Relaxed crystal structures

CrSb (P63/mmc), relaxed in PBE:
{"group": "P6_3/mmc", "cell": {"a": 4.179, "c": 5.363}, "sites": [["Cr", "2a", 0, 0, 0], ["Sb", "2c", "1/3", "2/3", 0.25]]}
